Relaxed structures: Fm-3m MgO(100) on I-42d ZnSnSb2(100)

10 cells of MgO(100) on 1 of ZnSnSb2(100), with [01-3] along [010]; the film is strained by −4.7% and −5.0% in the plane and +3.1% along its normal. The learned potential PET-MAD placed the film on the substrate, for up to three pairs of terminations. DFT then relaxed up to 6 Å on each side of the interface, with the rest of the substrate held and the rest of the film rigid, and the same atoms of each slab alone.

The interface (90 Mg, 90 O, 28 Sb, 14 Sn and 14 Zn atoms), relaxed in r2SCAN+rVV10:
236
Lattice="6.2872 0 0 0 12.6159 0 0 0 56" pbc="T T F"
Sb 1.197 2.341 6.772
Sb 5.503 4.49 6.813
Sn 3.279 3.416 8.447
Sn 0.525 6.521 8.517
Zn 0.417 0.639 8.604
Zn 2.335 8.564 8.897
Sb 1.504 11.023 9.687
Sb 4.619 7.722 9.94
Sb 4.748 1.572 10.021
Sb 1.657 4.729 10.357
Sn 6.218 9.465 11.515
Zn 6.251 3.111 11.559
Zn 3.195 6.328 11.644
Sn 3.087 12.535 11.557
Sb 4.715 4.731 12.976
Sb 1.404 1.577 13.144
Sb 1.74 7.885 13.144
Sb 4.715 11.039 13.312
Zn 0 0 14.715
Sn 3.144 3.154 14.715
Sn 0 6.308 14.715
Zn 3.144 9.462 14.715
Sb 1.572 11.039 16.119
Sb 4.884 1.577 16.287
Sb 4.547 7.885 16.287
Sb 1.572 4.731 16.456
Sn 3.144 0 17.859
Zn 0 3.154 17.859
Zn 3.144 6.308 17.859
Sn 0 9.462 17.859
Sb 4.715 4.731 19.263
Sb 1.404 1.577 19.431
Sb 1.74 7.885 19.431
Sb 4.715 11.039 19.599
Zn 0 0 21.003
Sn 3.144 3.154 21.003
Sn 0 6.308 21.003
Zn 3.144 9.462 21.003
Sb 1.572 11.039 22.406
Sb 4.884 1.577 22.575
Sb 4.547 7.885 22.575
Sb 1.572 4.731 22.743
Zn 3.063 6.353 24.073
Zn 0.018 3.127 24.16
Sn 0.072 9.464 24.189
Sn 3.208 12.521 24.154
Sb 4.629 4.769 25.358
Sb 1.53 1.559 25.668
Sb 1.653 7.734 25.796
Sb 4.764 10.981 26.032
Zn 3.909 8.564 26.869
Zn 5.858 0.579 27.024
Sn 2.985 3.415 27.224
Sn 5.754 6.554 27.223
Sb 5.09 2.296 28.817
Sb 0.737 4.458 28.835
O 3.686 7.808 31.946
O 1.171 9.068 31.949
O 4.942 10.33 31.948
O 6.199 0.234 31.966
Mg 1.796 0.866 32.007
O 3.677 1.495 31.995
Mg 5.567 2.128 31.979
O 1.173 2.757 31.969
Mg 3.058 3.391 32.007
O 4.942 4.027 31.982
Mg 0.547 4.654 31.991
O 2.436 5.286 31.986
Mg 4.317 5.916 32.007
O 6.201 6.549 31.961
Mg 1.801 7.175 31.996
Mg 5.572 8.438 31.991
Mg 3.056 9.7 31.993
Mg 0.541 10.96 31.994
O 2.427 11.591 31.95
Mg 4.313 12.223 31.998
O 5.571 8.438 34.149
Mg 1.17 9.068 34.149
O 3.056 9.698 34.148
Mg 4.943 10.329 34.15
Mg 6.198 0.238 34.151
O 1.797 0.865 34.16
Mg 3.685 1.498 34.153
O 5.572 2.128 34.16
Mg 1.169 2.76 34.154
O 3.056 3.391 34.164
Mg 4.944 4.021 34.152
O 0.543 4.654 34.16
Mg 2.429 5.284 34.154
O 4.316 5.918 34.16
Mg 6.202 6.545 34.153
O 1.8 7.179 34.154
Mg 3.686 7.807 34.152
O 0.542 10.959 34.151
Mg 2.427 11.591 34.152
O 4.313 12.218 34.156
O 6.199 0.235 36.324
Mg 1.798 0.867 36.324
O 3.685 1.497 36.325
Mg 5.571 2.129 36.323
O 1.17 2.76 36.326
Mg 3.057 3.39 36.324
O 4.943 4.022 36.325
Mg 0.542 4.652 36.324
O 2.428 5.285 36.325
Mg 4.314 5.914 36.324
O 6.201 6.546 36.323
Mg 1.799 7.176 36.325
O 3.685 7.808 36.322
Mg 5.572 8.437 36.324
O 1.17 9.068 36.321
Mg 3.056 9.699 36.324
O 4.942 10.328 36.322
Mg 0.541 10.96 36.324
O 2.427 11.589 36.322
Mg 4.314 12.222 36.324
Mg 6.2 0.236 38.493
O 1.799 0.867 38.493
Mg 3.685 1.498 38.493
O 5.571 2.129 38.493
Mg 1.17 2.76 38.493
O 3.056 3.39 38.493
Mg 4.942 4.021 38.493
O 0.541 4.652 38.493
Mg 2.428 5.283 38.493
O 4.314 5.914 38.493
Mg 6.2 6.544 38.493
O 1.799 7.175 38.493
Mg 3.685 7.806 38.493
O 5.571 8.437 38.493
Mg 1.17 9.068 38.493
O 3.056 9.698 38.493
Mg 4.942 10.329 38.493
O 0.541 10.96 38.493
Mg 2.428 11.591 38.493
O 4.314 12.222 38.493
O 6.2 0.236 40.65
Mg 1.799 0.867 40.65
O 3.685 1.498 40.65
Mg 5.571 2.129 40.65
O 1.17 2.76 40.65
Mg 3.056 3.39 40.65
O 4.942 4.021 40.65
Mg 0.541 4.652 40.65
O 2.428 5.283 40.65
Mg 4.314 5.914 40.65
O 6.2 6.544 40.65
Mg 1.799 7.175 40.65
O 3.685 7.806 40.65
Mg 5.571 8.437 40.65
O 1.17 9.068 40.65
Mg 3.056 9.698 40.65
O 4.942 10.329 40.65
Mg 0.541 10.96 40.65
O 2.428 11.591 40.65
Mg 4.314 12.222 40.65
Mg 6.2 0.236 42.807
O 1.799 0.867 42.807
Mg 3.685 1.498 42.807
O 5.571 2.129 42.807
Mg 1.17 2.76 42.807
O 3.056 3.39 42.807
Mg 4.942 4.021 42.807
O 0.541 4.652 42.807
Mg 2.428 5.283 42.807
O 4.314 5.914 42.807
Mg 6.2 6.544 42.807
O 1.799 7.175 42.807
Mg 3.685 7.806 42.807
O 5.571 8.437 42.807
Mg 1.17 9.068 42.807
O 3.056 9.698 42.807
Mg 4.942 10.329 42.807
O 0.541 10.96 42.807
Mg 2.428 11.591 42.807
O 4.314 12.222 42.807
O 6.199 0.236 44.946
O 3.684 1.498 44.946
O 1.169 2.76 44.946
O 4.942 4.021 44.946
O 2.427 5.283 44.946
O 6.199 6.544 44.946
O 3.684 7.806 44.946
O 1.169 9.068 44.946
O 4.942 10.329 44.946
O 2.427 11.591 44.946
Mg 1.798 0.867 44.968
Mg 5.571 2.129 44.968
Mg 3.056 3.39 44.968
Mg 0.541 4.652 44.968
Mg 4.313 5.914 44.968
Mg 1.798 7.175 44.968
Mg 5.571 8.437 44.968
Mg 3.056 9.698 44.968
Mg 0.541 10.96 44.968
Mg 4.313 12.222 44.968
Mg 6.199 0.236 47.119
O 1.797 0.867 47.099
Mg 3.684 1.498 47.119
O 5.57 2.129 47.099
Mg 1.169 2.76 47.119
O 3.055 3.39 47.099
Mg 4.942 4.021 47.119
O 0.54 4.652 47.099
Mg 2.427 5.283 47.119
O 4.312 5.914 47.099
Mg 6.199 6.544 47.119
O 1.797 7.175 47.099
Mg 3.684 7.806 47.119
O 5.57 8.437 47.099
Mg 1.169 9.068 47.119
O 3.055 9.698 47.099
Mg 4.942 10.329 47.119
O 0.54 10.96 47.099
Mg 2.427 11.591 47.119
O 4.312 12.222 47.099
O 6.199 0.237 49.277
Mg 1.798 0.867 49.271
O 3.684 1.498 49.277
Mg 5.57 2.129 49.271
O 1.169 2.76 49.277
Mg 3.055 3.39 49.271
O 4.941 4.021 49.277
Mg 0.541 4.652 49.271
O 2.427 5.283 49.277
Mg 4.313 5.914 49.271
O 6.199 6.545 49.277
Mg 1.798 7.175 49.271
O 3.684 7.806 49.277
Mg 5.57 8.437 49.271
O 1.169 9.068 49.277
Mg 3.055 9.699 49.271
O 4.941 10.329 49.277
Mg 0.541 10.96 49.271
O 2.427 11.591 49.277
Mg 4.313 12.222 49.271

The strained slab of Fm-3m MgO(100) alone (90 Mg and 90 O atoms), relaxed in r2SCAN+rVV10:
180
Lattice="6.2872 0 0 0 12.6159 0 0 0 30.72" pbc="T T F"
O 6.2 0.234 6.677
Mg 1.799 0.865 6.712
O 3.685 1.495 6.677
Mg 5.571 2.126 6.712
O 1.17 2.757 6.677
Mg 3.056 3.388 6.712
O 4.942 4.019 6.677
Mg 0.541 4.649 6.712
O 2.428 5.28 6.677
Mg 4.314 5.911 6.712
O 6.2 6.542 6.677
Mg 1.799 7.173 6.712
O 3.685 7.803 6.677
Mg 5.571 8.434 6.712
O 1.17 9.065 6.677
Mg 3.056 9.696 6.712
O 4.942 10.326 6.677
Mg 0.541 10.957 6.712
O 2.428 11.588 6.677
Mg 4.314 12.219 6.712
Mg 6.2 0.234 8.864
O 1.799 0.865 8.87
Mg 3.685 1.495 8.864
O 5.571 2.126 8.87
Mg 1.17 2.757 8.864
O 3.056 3.388 8.87
Mg 4.943 4.019 8.864
O 0.541 4.649 8.87
Mg 2.428 5.28 8.864
O 4.314 5.911 8.87
Mg 6.2 6.542 8.864
O 1.799 7.173 8.87
Mg 3.685 7.803 8.864
O 5.571 8.434 8.87
Mg 1.17 9.065 8.864
O 3.056 9.696 8.87
Mg 4.943 10.326 8.864
O 0.541 10.957 8.87
Mg 2.428 11.588 8.864
O 4.314 12.219 8.87
O 6.2 0.234 11.036
Mg 1.799 0.865 11.035
O 3.685 1.495 11.036
Mg 5.571 2.126 11.035
O 1.17 2.757 11.036
Mg 3.056 3.388 11.035
O 4.943 4.019 11.036
Mg 0.542 4.649 11.035
O 2.428 5.28 11.036
Mg 4.314 5.911 11.035
O 6.2 6.542 11.036
Mg 1.799 7.173 11.035
O 3.685 7.803 11.036
Mg 5.571 8.434 11.035
O 1.17 9.065 11.036
Mg 3.056 9.696 11.035
O 4.943 10.326 11.036
Mg 0.542 10.957 11.035
O 2.428 11.588 11.036
Mg 4.314 12.219 11.035
Mg 6.2 0.234 13.203
O 1.799 0.865 13.203
Mg 3.685 1.495 13.203
O 5.571 2.126 13.203
Mg 1.17 2.757 13.203
O 3.056 3.388 13.203
Mg 4.943 4.018 13.203
O 0.542 4.649 13.203
Mg 2.428 5.28 13.203
O 4.314 5.911 13.203
Mg 6.2 6.542 13.203
O 1.799 7.172 13.203
Mg 3.685 7.803 13.203
O 5.571 8.434 13.203
Mg 1.17 9.065 13.203
O 3.056 9.696 13.203
Mg 4.943 10.326 13.203
O 0.542 10.957 13.203
Mg 2.428 11.588 13.203
O 4.314 12.219 13.203
O 6.2 0.234 15.36
Mg 1.799 0.865 15.36
O 3.685 1.495 15.36
Mg 5.571 2.126 15.36
O 1.17 2.757 15.36
Mg 3.056 3.388 15.36
O 4.943 4.018 15.36
Mg 0.542 4.649 15.36
O 2.428 5.28 15.36
Mg 4.314 5.911 15.36
O 6.2 6.542 15.36
Mg 1.799 7.172 15.36
O 3.685 7.803 15.36
Mg 5.571 8.434 15.36
O 1.17 9.065 15.36
Mg 3.056 9.696 15.36
O 4.943 10.326 15.36
Mg 0.542 10.957 15.36
O 2.428 11.588 15.36
Mg 4.314 12.219 15.36
Mg 6.2 0.234 17.517
O 1.799 0.865 17.517
Mg 3.685 1.495 17.517
O 5.571 2.126 17.517
Mg 1.17 2.757 17.517
O 3.056 3.388 17.517
Mg 4.943 4.018 17.517
O 0.542 4.649 17.517
Mg 2.428 5.28 17.517
O 4.314 5.911 17.517
Mg 6.2 6.542 17.517
O 1.799 7.172 17.517
Mg 3.685 7.803 17.517
O 5.571 8.434 17.517
Mg 1.17 9.065 17.517
O 3.056 9.696 17.517
Mg 4.943 10.326 17.517
O 0.542 10.957 17.517
Mg 2.428 11.588 17.517
O 4.314 12.219 17.517
O 6.199 0.234 19.655
Mg 1.799 0.865 19.677
O 3.684 1.495 19.655
Mg 5.571 2.126 19.677
O 1.17 2.757 19.655
Mg 3.056 3.388 19.677
O 4.942 4.019 19.655
Mg 0.541 4.649 19.677
O 2.427 5.28 19.655
Mg 4.314 5.911 19.677
O 6.199 6.542 19.655
Mg 1.799 7.173 19.677
O 3.684 7.803 19.655
Mg 5.571 8.434 19.677
O 1.17 9.065 19.655
Mg 3.056 9.696 19.677
O 4.942 10.326 19.655
Mg 0.541 10.957 19.677
O 2.427 11.588 19.655
Mg 4.314 12.219 19.677
Mg 6.199 0.234 21.829
O 1.798 0.865 21.808
Mg 3.684 1.495 21.829
O 5.57 2.126 21.808
Mg 1.169 2.757 21.829
O 3.055 3.388 21.808
Mg 4.942 4.019 21.829
O 0.54 4.649 21.808
Mg 2.427 5.28 21.829
O 4.313 5.911 21.808
Mg 6.199 6.542 21.829
O 1.798 7.173 21.808
Mg 3.684 7.803 21.829
O 5.57 8.434 21.808
Mg 1.169 9.065 21.829
O 3.055 9.696 21.808
Mg 4.942 10.326 21.829
O 0.54 10.957 21.808
Mg 2.427 11.588 21.829
O 4.313 12.219 21.808
O 6.199 0.234 23.986
Mg 1.798 0.865 23.981
O 3.684 1.496 23.986
Mg 5.571 2.126 23.981
O 1.169 2.757 23.986
Mg 3.056 3.388 23.981
O 4.942 4.019 23.986
Mg 0.541 4.649 23.981
O 2.427 5.28 23.986
Mg 4.313 5.911 23.981
O 6.199 6.542 23.986
Mg 1.798 7.173 23.981
O 3.684 7.804 23.986
Mg 5.571 8.434 23.981
O 1.169 9.065 23.986
Mg 3.056 9.696 23.981
O 4.942 10.327 23.986
Mg 0.541 10.957 23.981
O 2.427 11.588 23.986
Mg 4.313 12.219 23.981
